Relaxed structures: NbSn on amorphous Al2O3

The learned potential PET-MAD made the oxide and the electrode by melting and quenching. DFT then relaxed the atoms toward forces of 0.1 eV/Å.

A periodic stack of oxide and electrode (Al58Nb27O87Sn27), relaxed in r2SCAN:
199
Lattice="10.5 0 0 0 10.5 0 0 0 27.5458" pbc="T T T"
O 7.38 8.328 0.164
Al 9.751 3.247 0.453
O 1.765 5.86 0.529
O 6.769 5.596 0.726
Al 0.112 6.274 0.721
O 1.043 3.137 1.072
O 4.118 1.645 1.217
O 8.934 1.817 1.242
O 3.97 4.534 1.198
O 6.372 3.111 1.382
O 9.704 4.851 1.371
O 2.315 9.507 1.392
O 6.527 0.132 1.481
Al 4.742 10.339 1.54
Al 9.807 0.276 1.599
Al 7.26 1.669 1.796
Al 7.098 8.929 1.835
Al 4.71 3.107 2.011
Al 2.668 5.478 1.958
O 0.12 7.59 1.964
O 5.317 8.571 2.037
O 0.715 0.972 2.312
O 8.813 9.523 2.405
Al 6.805 5.82 2.485
Al 1.658 8.275 2.462
O 2.926 7.1 2.712
O 7.617 7.381 2.718
Al 1.192 2.808 2.821
Al 2.253 0.289 2.93
Al 9.405 4.628 3.112
Al 9.27 7.802 3.217
O 4.025 10.494 3.224
O 7.681 4.506 3.295
O 1.974 4.574 3.332
Al 4.548 7.588 3.291
O 5.309 5.991 3.407
O 7.283 1.761 3.512
O 2.397 1.908 3.74
O 10.188 3.184 3.735
O 5.134 3.356 3.707
O 1.4 9.417 3.805
O 9.716 6.114 3.856
Al 6.926 3.32 4.406
Al 4.683 4.726 4.808
O 4.571 8.485 4.813
O 9.67 8.24 4.926
Al 4.697 10.266 4.88
O 9.523 0.501 4.985
Al 7.759 0.868 4.962
Al 2.154 5.105 5.157
Al 0.19 9.637 5.166
Al 9.927 2.263 5.287
O 6.314 0.084 5.374
O 3.621 6.129 5.356
Al 2.581 2.136 5.487
O 8.179 2.557 5.6
O 3.266 3.748 5.604
O 6.234 4.471 5.647
Al 9.873 6.528 5.585
O 3.447 0.61 5.952
O 0.878 5.82 5.991
O 0.949 2.282 6.081
Al 4.367 7.487 6.283
O 8.577 6.003 6.557
O 1.07 9.599 6.6
Al 6.942 5.686 6.714
O 5.769 6.85 7.004
Al 2.613 9.998 7.169
O 3.756 8.693 7.405
Sn 9.943 2.655 8.662
Sn 5.651 3.5 8.662
Sn 5.338 9.204 9.171
Sn 0.582 5.177 9.547
Sn 7.375 1.29 9.628
Sn 1.876 0.356 9.662
Sn 7.383 5.52 10.123
Sn 2.979 3.649 10.329
Sn 1.881 7.613 10.299
Sn 8.847 9.112 10.267
Nb 4.632 1.149 10.452
Nb 9.928 1.114 11.01
Nb 6.527 7.976 11.414
Nb 9.662 6.69 11.637
Nb 3.719 9.428 11.726
Sn 5.92 3.303 11.819
Sn 8.826 3.584 12.108
Nb 6.777 0.2 12.235
Sn 4.262 6.544 12.164
Nb 0.592 9.273 12.186
Nb 1.995 1.529 12.273
Sn 1.056 4.511 12.684
Nb 6.808 5.731 13.243
Nb 8.389 8.555 13.28
Nb 3.732 4.065 13.465
Nb 4.508 1.237 13.56
Nb 1.91 7.266 13.554
Sn 9.696 0.73 13.888
Nb 5.143 8.762 14.087
Nb 9.426 5.717 14.279
Nb 2.283 10.1 14.318
Nb 6.575 2.761 14.594
Nb 1.817 2.362 14.826
Nb 4.65 6.068 15.188
Nb 10.425 8.39 15.185
Nb 7.164 10.24 15.32
Nb 1.681 5.272 15.464
Sn 7.413 7.326 15.616
Sn 9.751 3.108 15.795
Nb 4.283 3.439 16.135
Nb 7.416 4.565 16.227
Nb 2.594 8.255 16.206
Nb 4.004 0.608 16.251
Sn 0.96 0.381 16.817
Sn 5.362 8.746 17.214
Nb 1.86 3.221 17.281
Sn 6.639 1.84 17.374
Sn 9.905 5.471 17.492
Sn 8.794 9.822 17.63
Sn 3.024 5.919 17.926
Sn 5.965 5.977 18.127
Sn 0.5 8.046 18.312
Sn 2.851 9.937 18.925
Sn 4.227 2.25 18.978
O 2.176 3.823 20.443
O 3.638 8.537 20.49
Al 2.508 5.521 20.625
O 6.88 4.929 20.95
O 6.655 10.025 21.007
O 9.286 8.228 21.19
Al 5.153 9.068 21.196
Al 8.429 4.274 21.273
O 6.164 7.583 21.259
O 7.909 2.502 21.404
O 10.119 3.567 21.449
O 1.489 6.856 21.369
Al 7.67 8.572 21.556
O 0.433 1.278 21.743
Al 1.391 2.959 21.725
Al 5.703 5.916 21.692
O 3.888 5.781 21.804
Al 6.92 1.1 21.861
Al 10.304 7.137 22.038
Al 2.85 8.065 22.079
Al 9.399 1.948 22.258
O 9.293 5.654 22.253
O 5.468 1.432 22.692
O 1.715 9.285 22.675
O 4.39 9.327 22.739
O 8.405 0.495 22.793
O 2.505 1.84 22.808
Al 1.369 0.468 22.962
O 1.58 4.447 23.038
Al 10.319 4.545 23.257
O 7.48 8.495 23.328
Al 4.09 2.071 23.5
O 6.012 5.858 23.498
Al 3.076 5.282 23.594
O 4.341 3.811 23.749
O 2.816 7.24 23.724
O 9.821 2.867 23.754
O 0.029 7.414 23.87
Al 8.215 9.957 24.247
Al 6.479 7.394 24.258
Al 1.312 8.6 24.315
Al 4.98 9.978 24.279
O 7.269 3.181 24.541
Al 5.897 4.325 24.454
O 0.638 10.417 24.539
O 6.589 10.499 24.767
O 4.11 0.942 24.938
O 9.65 5.089 24.873
O 5.096 8.266 24.951
Al 9.305 6.842 25.182
Al 9.069 3.396 25.27
O 8.993 8.8 25.332
Al 7.058 1.576 25.374
O 3.157 5.56 25.384
O 8.746 1.033 25.462
Al 3.622 7.322 25.512
O 7.417 6.712 25.586
O 2.297 8.568 25.894
Al 10.44 0.698 26.033
O 5.587 4.566 26.183
O 0.059 2.625 26.385
O 3.292 3.062 26.62
O 6.054 2.06 26.683
O 1.676 0.774 26.828
Al 4.366 1.514 26.781
O 8.371 3.658 26.91
Al 3.916 4.904 26.868
O 9.838 7.085 26.925
O 4.588 6.782 27.001
Al 1.727 2.513 27.129
Al 6.388 6.895 27.114
Al 8.985 8.668 27.054
Al 2.552 9.784 27.196
O 4.249 10.229 27.294
Al 6.699 3.902 27.393
O 9.937 10.096 27.489

A periodic stack of oxide and electrode (Al58Nb27O87Sn27), relaxed in r2SCAN:
199
Lattice="10.5 0 0 0 10.5 0 0 0 28.2521" pbc="T T T"
O 6.735 3.616 0.176
Al 3.379 6.1 0.204
O 9.482 4.783 0.281
Al 0.891 0.733 0.369
O 6.782 6.1 0.403
Al 6.344 1.936 0.493
O 3.998 4.379 0.515
O 4.568 1.567 0.566
O 2.273 10.102 0.804
Al 4.091 10.335 0.775
Al 3.361 2.821 0.91
O 1.601 6.177 0.88
Al 7.829 4.804 1.022
Al 1.643 8.109 1.016
Al 6.201 7.723 1.117
O 10.349 8.47 1.23
Al 0.141 5.45 1.467
O 4.559 6.896 1.49
O 5.486 9.599 1.601
O 0.193 1.365 1.848
O 6.771 1.564 2.144
O 9.423 6.392 2.344
O 8.607 9.939 2.473
O 2.846 2.579 2.6
O 0.74 4.291 2.628
O 7.171 7.812 2.567
O 2.425 7.997 2.629
Al 6.838 10.317 2.645
O 7.899 4.299 2.69
Al 9.026 8.175 2.713
Al 1.07 2.581 2.834
Al 3.804 6.812 3.117
Al 9.758 0.613 3.319
Al 7.174 2.86 3.508
O 3.185 5.224 3.632
Al 8.576 5.68 3.804
O 8.428 1.632 4.002
O 5.414 3.143 4.005
Al 1.568 8.553 4.044
Al 3.595 3.428 4.105
O 0.176 9.635 4.143
O 0.47 1.713 4.211
Al 1.319 5.158 4.243
O 6.446 9.732 4.245
O 8.779 7.612 4.431
Al 6.649 7.826 4.368
O 4.752 7.577 4.458
O 6.918 6.008 4.565
O 9.995 5.073 4.707
O 1.394 6.932 4.774
O 2.753 9.468 4.944
O 1.935 3.635 5.039
O 7.604 3.514 5.317
O 3.878 1.971 5.518
Al 8.441 1.924 5.825
Al 0.92 2.344 5.778
Al 5.54 2.684 5.822
Al 3.899 8.357 5.842
Al 3.232 0.401 5.921
Al 6.888 5.004 6.023
Al 0.103 10.035 6.013
Al 6.42 10.085 5.987
O 9.139 0.353 6.23
O 6.667 1.327 6.213
Al 8.72 7.629 6.229
O 7.113 8.421 6.249
O 1.503 0.732 6.428
O 4.672 9.875 6.439
O 9.922 2.97 6.492
Al 9.799 4.766 6.452
O 5.474 4.23 6.64
Al 1.282 7.067 6.632
O 10.392 8.33 6.624
O 8.373 5.875 6.734
O 2.868 7.616 6.973
O 0.657 5.561 7.134
Sn 7.2 3.491 9.307
Sn 0.235 4.143 9.835
Sn 4.55 2.01 9.89
Sn 9.691 6.98 10.189
Sn 3.102 5.083 10.503
Sn 0.797 1.307 10.612
Sn 7.642 9.638 10.556
Sn 2.689 7.891 10.913
Sn 5.755 6.749 11.132
Nb 8.492 1.904 11.427
Nb 3.068 0.075 11.723
Nb 8.314 4.828 11.687
Nb 10.492 9.256 11.668
Nb 5.681 4.01 11.759
Nb 2.981 2.854 12.406
Nb 8.153 7.509 12.625
Sn 5.569 1.277 12.66
Nb 0.83 6.266 12.687
Sn 0.082 3.388 12.78
Nb 5.172 8.957 12.88
Nb 8.017 10.245 13.352
Nb 3.655 6.056 13.53
Nb 0.346 0.622 13.596
Nb 2.094 8.687 13.606
Nb 7.77 2.754 13.789
Sn 6.464 5.548 14.012
Nb 3.225 0.718 14.47
Nb 9.958 8.374 14.452
Nb 4.871 3.282 14.681
Nb 2.089 4.102 14.664
Sn 9.405 5.571 14.7
Nb 5.989 0.411 15.435
Nb 7.099 8.023 15.379
Sn 4.156 8.445 15.487
Nb 1.541 6.639 15.767
Nb 8.91 10.457 15.904
Sn 0.841 1.913 16.108
Nb 4.512 5.646 16.251
Nb 1.212 9.438 16.309
Sn 7.957 2.374 16.699
Nb 7.335 5.016 16.708
Nb 9.106 7.465 17.065
Nb 10.189 4.498 17.177
Sn 3.705 0.404 17.498
Sn 5.045 3.062 17.673
Sn 2.402 4.618 17.826
Sn 6.304 7.107 18.197
Sn 6.946 9.876 18.164
Sn 3.349 7.78 18.305
Sn 10.017 9.976 18.607
Sn 0.632 6.846 18.993
Sn 10.089 2.452 19.128
Sn 8.402 5.184 19.392
Sn 6.964 2.313 19.836
O 0.905 2.525 20.891
O 3.999 8.624 21.082
O 6.974 7.156 21.385
O 2.184 5.049 21.601
Al 0.339 1.092 21.738
O 6.389 3.422 21.704
O 1.124 9.97 21.668
Al 6.6 5.241 21.759
Al 5.348 7.791 21.79
O 4.933 5.91 21.98
Al 1.025 6.362 21.974
Al 2.645 9.15 21.99
O 10.034 7.423 22.1
O 9.38 0.286 22.24
Al 1.166 3.576 22.371
Al 8.298 7.165 22.545
Al 3.68 4.771 22.654
O 2.131 7.584 22.73
Al 10.06 9.202 22.662
O 7.164 0.951 22.992
O 5.769 9.005 23.044
O 2.761 3.184 23.056
O 0.036 2.239 23.195
O 0.405 5.074 23.232
Al 6.226 2.438 23.302
O 7.64 5.653 23.27
O 8.448 8.643 23.461
O 3.037 10.1 23.485
Al 8.83 1.573 23.57
O 5.018 3.787 23.843
Al 7.3 9.903 23.893
O 4.891 1.249 24.114
O 7.784 3.025 24.149
O 0.4 9.485 24.22
Al 4.732 9.88 24.175
O 3.461 5.659 24.254
Al 2.748 7.212 24.327
Al 3.666 2.461 24.375
Al 1.767 0.024 24.648
Al 7.695 4.66 24.752
Al 0.371 5.401 24.934
O 8.652 0.478 25.03
O 3.852 8.353 25.099
O 2.14 1.625 25.2
O 1.192 6.962 25.196
O 6.224 9.748 25.333
Al 4.591 4.849 25.38
O 9.211 5.129 25.58
Al 0.414 8.494 25.691
O 6.344 4.808 25.93
O 3.665 3.404 25.959
O 0.984 4.29 26.236
O 1.789 9.601 26.213
Al 2.053 2.89 26.439
Al 8.771 1.034 26.68
O 9.698 8.032 26.745
Al 3.305 8.82 26.688
O 9.515 2.517 26.901
Al 9.817 4.146 26.934
O 4.381 5.909 26.925
Al 6.361 9.825 27.049
O 4.604 9.749 27.412
O 7.115 0.898 27.498
Al 5.737 4.977 27.69
O 9.904 0.066 27.759
O 2.781 7.77 27.924
O 1.93 2.23 28.106
O 7.351 8.752 28.122
Al 9.222 8.915 28.118

A periodic stack of oxide and electrode (Al58Nb27O87Sn27), relaxed in r2SCAN:
199
Lattice="10.5 0 0 0 10.5 0 0 0 28.029" pbc="T T T"
O 5.261 2.55 0.146
O 0.376 7.463 0.078
O 6.557 10.448 0.229
O 7.426 4.272 0.417
Al 6.411 8.761 0.391
O 4.671 5.516 0.52
O 1.079 1.71 0.581
Al 1.333 3.477 0.655
Al 5.761 4.15 0.758
O 8.123 8.219 0.752
Al 6.319 1.374 1.083
Al 3.052 5.365 1.177
O 1.069 9.663 1.163
Al 8.606 3.582 1.445
O 5.109 8.376 1.448
O 10.364 4.056 1.492
O 8.035 1.864 1.686
O 2.831 3.674 1.708
Al 0.907 7.974 1.865
Al 1.405 0.654 2.022
O 2.172 6.634 1.98
O 9.847 7.059 2.469
Al 8.255 7.833 2.508
O 5.348 1.439 2.575
O 5.538 4.04 2.554
O 2.932 1.03 2.77
Al 3.942 2.761 2.8
O 6.799 6.821 2.845
Al 8.702 0.74 2.907
O 8.471 4.586 2.931
Al 10.11 5.32 2.865
Al 5.215 7.706 3.018
O 10.491 0.828 3.068
O 8.156 9.529 3.158
Al 6.803 5.081 3.313
Al 4.406 0.251 3.469
O 4.157 6.472 3.724
O 1.435 8.271 3.696
Al 2.296 6.643 3.825
O 0.892 5.433 4.047
O 5.001 9.185 4.032
O 3.323 3.292 4.414
O 8.491 1.339 4.53
Al 10.494 0.9 4.887
O 6.919 5.052 5.028
O 8.147 7.622 5.048
Al 8.201 9.321 5.011
O 4.4 0.985 5.059
O 0.425 2.527 5.306
Al 0.803 8.848 5.312
O 9.812 9.837 5.366
O 1.607 10.488 5.471
Al 4.288 6.183 5.604
O 2.56 6.355 5.591
Al 1.991 3.248 5.686
Al 4.447 2.699 5.756
O 9.499 5.22 5.942
Al 0.777 5.924 5.949
Al 5.351 9.165 5.888
Al 7.57 1.485 6.034
Al 8.025 6.177 5.958
O 5.401 7.43 6.046
O 6.939 10.18 5.955
Al 3.113 0.462 6.235
O 6.167 2.563 6.236
O 4.631 4.539 6.273
O 0.42 7.56 6.341
Al 9.955 3.588 6.489
Al 6.355 4.308 6.525
O 2.996 2.179 6.72
O 1.141 4.349 6.758
O 8.711 2.471 6.931
O 4.042 9.693 6.924
O 7.191 5.539 7.448
Sn 3.969 7.988 8.92
Sn 6.202 5.986 9.325
Sn 9.717 5.172 9.85
Sn 1.964 6.371 10.005
Sn 8.371 8.325 10.104
Sn 3.118 3.078 10.271
Sn 4.324 0.577 10.677
Nb 7.249 0.309 11.008
Sn 8.96 2.622 11.086
Nb 2.149 9.183 11.089
Nb 5.989 2.997 11.225
Nb 5.604 8.427 11.227
Sn 10.098 10.298 11.493
Nb 4.747 5.265 11.581
Nb 7.637 6.049 11.708
Nb 0.025 7.163 11.964
Nb 1.922 4.622 12.322
Nb 1.638 1.489 12.635
Nb 3.075 7.329 12.621
Nb 7.955 9.148 13.049
Nb 9.922 4.351 13.112
Nb 4.068 2.65 13.305
Nb 3.943 9.958 13.395
Sn 6.638 1.323 13.558
Nb 5.935 7.277 13.585
Nb 6.766 4.306 13.782
Nb 0.826 8.922 13.809
Nb 9.654 1.68 14.026
Sn 8.741 6.682 14.328
Sn 3.955 5.298 14.397
Nb 1.142 6.074 14.609
Nb 1.796 3.26 15.02
Nb 1.913 0.553 15.186
Nb 3.604 8.114 15.344
Sn 6.243 9.365 15.497
Nb 4.492 1.148 15.748
Sn 9.345 9.88 15.672
Nb 8.878 4.111 15.755
Nb 5.416 3.52 16.094
Nb 6.369 6.132 16.067
Nb 7.533 1.624 16.183
Sn 1.016 8.05 16.83
Sn 10.371 1.955 16.999
Sn 0.693 4.886 17.382
Sn 3.779 5.739 17.618
Sn 8.72 6.77 17.828
Sn 2.913 2.716 17.894
Sn 3.353 9.962 17.884
Sn 7.136 4.231 18.279
Sn 5.636 8.075 18.26
Sn 5.638 1.622 18.545
Sn 7.932 10.028 18.463
Sn 0.543 10.231 18.769
Sn 0.113 5.585 20.068
O 9.375 3.728 21.049
Al 7.715 4.259 20.951
O 6.224 10.463 21.03
O 2.78 5.031 21.241
O 4.617 7.727 21.199
Al 4.978 9.389 21.58
O 1.216 2.451 21.658
O 6.678 2.924 21.674
O 3.315 10.137 21.653
Al 3.633 6.435 21.816
O 1.86 7.34 21.826
O 0.805 10.348 21.794
Al 7.085 1.149 21.911
O 8.884 1.085 21.969
O 3.666 2.448 21.987
Al 1.962 9.047 22.017
Al 2.368 1.098 22.104
Al 10.018 2.502 22.108
O 7.857 5.691 22.135
Al 9.271 6.831 22.11
O 9.031 8.517 22.06
Al 2.367 3.689 22.157
Al 5.091 3.356 22.399
O 5.231 5.128 22.402
Al 9.684 10.04 22.476
O 5.324 9.222 23.316
Al 6.658 5.404 23.446
O 10.287 6.465 23.534
O 6.573 1.052 23.591
O 3.428 6.784 23.648
Al 1.597 7.104 23.717
O 1.671 8.878 23.792
O 2.08 1.055 23.892
O 10.261 2.83 23.857
O 2.292 3.913 23.968
O 5.05 3.274 24.197
Al 4.731 7.809 24.176
O 7.448 3.999 24.343
O 9.849 10.241 24.269
O 6.373 6.918 24.387
Al 1.113 10.282 24.747
Al 5.769 10.284 24.696
Al 6.504 2.37 24.8
Al 1.479 2.467 24.832
Al 9.015 3.358 25.003
Al 3.728 4.073 25.076
Al 10.026 6.153 25.266
O 7.324 9.565 25.396
O 1.221 6.63 25.493
O 4.514 8.981 25.547
Al 8.76 0.192 25.623
O 8.159 1.891 25.608
Al 7.239 7.812 25.651
O 5.429 1.212 25.753
O 9.765 4.596 25.916
O 4.407 5.449 25.857
O 0.64 1.35 25.962
O 3.036 2.797 26.144
O 8.91 7.372 26.065
O 1.604 9.549 26.324
Al 3.279 9.257 26.794
Al 4.208 1.673 26.931
Al 4.701 6.568 27.115
O 6.185 7.554 27.068
O 9.597 10.027 27.109
Al 1.639 6.664 27.164
Al 0.806 0.279 27.415
O 3.195 7.524 27.367
O 3.483 0.268 27.616
Al 9.426 8.3 27.56
O 1.885 5.028 27.87

A periodic stack of oxide and electrode (Al58Nb27O87Sn27), relaxed in r2SCAN:
199
Lattice="10.5 0 0 0 10.5 0 0 0 28.7127" pbc="T T T"
O 4.33 2.797 0.013
O 7.641 9.599 0.051
Al 3.521 1.207 0.178
O 5.455 7.464 0.236
Al 9.152 5.203 0.356
O 8.578 3.472 0.544
Al 2.048 5.481 0.48
Al 9.528 9.529 0.513
O 4.754 10.319 0.469
Al 5.951 3.173 0.586
Al 4.025 8.577 0.625
O 0.916 9.454 0.621
O 9.608 0.749 0.918
O 0.33 5.103 0.903
O 6.821 1.69 0.967
O 8.033 6.293 0.964
Al 6.432 10.465 0.96
O 2.662 7.045 1.052
Al 0.98 0.748 1.38
Al 6.408 6.382 1.387
O 5.556 4.747 1.493
Al 8.621 2.025 1.661
O 2.923 1.258 1.971
O 2.463 4.462 1.955
O 9.285 8.614 1.997
O 0.277 2.374 2.391
Al 0.726 4.104 2.433
O 3.848 8.852 2.405
Al 4.095 4.69 2.562
O 6.612 9.674 2.582
Al 2.837 7.447 2.76
O 6.673 7.065 3.048
Al 7.857 8.436 3.046
O 0.743 10.45 3.065
O 7.99 1.976 3.272
O 4.057 6.266 3.336
Al 0.028 8.845 3.269
Al 3.557 1.861 3.484
Al 5.046 9.6 3.544
O 1.327 7.647 3.627
O 4.463 3.425 3.698
O 4.992 0.852 3.89
O 10.452 4.599 3.854
Al 0.587 1.478 3.968
Al 6.75 1.416 4.361
Al 5.435 6.876 4.356
O 9.091 8.512 4.363
O 2.103 2.331 4.469
O 5.023 8.454 4.801
O 7.373 0.157 5.34
O 5.793 5.457 5.34
O 10.354 0.765 5.378
Al 5.077 3.811 5.405
O 2.009 5.501 5.412
Al 1.385 7.127 5.437
Al 10.191 4.903 5.537
O 6.45 2.715 5.587
Al 2.199 3.779 5.76
O 8.512 4.555 6.024
O 10.245 6.656 5.967
Al 9.037 7.966 6.074
O 1.599 8.724 6.066
Al 8.793 0.421 6.199
O 3.751 3.512 6.408
O 0.573 3.583 6.518
Al 7.17 5.665 6.51
O 7.524 7.302 6.472
Al 0.729 10.073 6.638
Al 7.645 3.205 6.819
O 9.525 9.455 6.919
O 8.81 1.943 7.229
O 1.073 0.873 7.696
Al 0.089 2.284 7.663
O 6.725 4.448 7.738
Sn 5.162 4.775 9.365
Sn 7.996 9.391 10.09
Sn 1.215 5.641 10.159
Sn 0.639 2.462 10.354
Sn 8.95 6.615 10.52
Sn 6.527 2.589 10.73
Sn 5.715 7.416 11.156
Sn 3.899 2.053 11.91
Nb 5.983 10.249 12.124
Nb 0.276 8.808 12.23
Sn 3.123 9.619 12.151
Nb 4.611 4.829 12.467
Sn 2.535 6.838 12.53
Sn 8.834 0.445 12.561
Nb 1.772 4.027 12.643
Nb 1.078 1.275 12.797
Nb 7.354 5.46 12.774
Nb 8.027 8.139 12.932
Sn 9.425 3.413 12.97
Nb 10.202 6.199 13.074
Nb 6.547 2.413 13.588
Nb 5.109 7.743 14.084
Nb 4.466 0.307 14.479
Nb 3.646 2.938 14.636
Nb 10.064 9.279 14.848
Sn 7.124 9.991 14.948
Sn 5.703 4.932 15.043
Nb 2.402 8.601 15.008
Nb 2.813 5.623 15.084
Nb 0.816 3.645 15.311
Sn 1.709 0.868 15.4
Nb 9.37 1.584 15.39
Nb 7.692 7.046 15.521
Nb 8.481 4.325 15.564
Sn 0.071 6.514 15.758
Nb 6.335 2.235 16.279
Nb 4.586 6.808 16.948
Nb 3.941 3.841 17.177
Nb 5.339 9.534 17.248
Nb 3.763 1.038 17.284
Nb 6.786 4.725 17.688
Sn 8.021 0.227 17.765
Nb 0.409 0.441 17.772
Sn 9.959 8.379 17.907
Sn 9.561 3.007 18.026
Sn 1.772 5.434 18.076
Sn 2.676 8.762 18.056
Nb 9.318 5.753 18.371
Sn 6.977 7.524 18.488
Sn 5.921 2.393 19.158
Sn 2.604 2.462 19.436
Sn 4.51 5.289 19.536
Sn 4.556 0.075 20.128
O 9.187 5.894 20.436
Sn 0.579 0.156 20.512
Al 9.87 4.467 21.257
O 0.122 2.88 21.414
Al 9.882 7.074 21.555
O 0.298 8.584 21.574
O 9.271 0.443 21.721
O 0.44 5.658 22.097
O 1.694 0.863 22.24
Al 1.815 2.736 22.206
O 8.42 3.729 22.177
O 6.274 5.816 22.178
Al 9.284 2.109 22.311
Al 4.551 5.05 22.266
O 2.901 4.228 22.424
O 8.472 7.859 22.459
O 2.764 9.066 22.932
Al 8.911 9.608 22.86
O 3.689 6.458 23.009
Al 3.238 0.304 23.052
Al 7.115 4.52 23.068
Al 2.02 5.643 23.168
Al 7.005 7.09 23.16
Al 1.098 8.666 23.155
O 5.596 3.69 23.378
O 3.418 1.95 23.812
O 1.054 3.274 23.773
Al 3.987 8.032 23.799
O 5.808 8.206 23.755
O 7.567 10.233 23.784
O 1.231 7.116 23.921
O 9.229 1.945 24.036
O 10.314 9.541 24.003
O 7.582 5.766 24.309
Al 4.995 2.456 24.54
O 4.276 10.079 24.477
Al 6.044 9.859 24.637
Al 2.422 3.28 24.959
Al 8.054 1.13 25.138
O 6.249 1.323 25.085
Al 10.217 3.096 25.088
O 2.225 5.196 25.095
O 9.992 4.893 25.219
Al 0.603 6.291 25.393
O 9.682 7.413 25.467
O 3.524 7.847 25.504
O 4.064 3.333 25.782
Al 8.554 6.073 25.828
Al 10.038 9.171 25.761
O 1.185 2.413 26.017
O 8.524 10.133 26.071
O 8.711 2.474 26.268
Al 3.884 9.523 26.323
Al 3.056 6.288 26.397
O 5.714 9.113 26.437
O 1.073 9.864 26.429
O 4.835 5.895 26.657
O 7.407 7.272 26.702
O 3.438 0.657 26.931
Al 1.7 0.991 26.895
O 1.389 6.943 26.941
Al 5.709 7.339 27.099
Al 7.929 8.895 27.209
Al 4.495 4.12 27.313
O 8.761 5.101 27.342
Al 8.064 3.495 27.489
O 6.328 3.762 27.656
O 9.723 8.638 27.664
O 2.926 4.97 27.786
Al 1.304 8.595 27.804
O 3.15 8.708 27.821
O 1.706 1.392 28.586
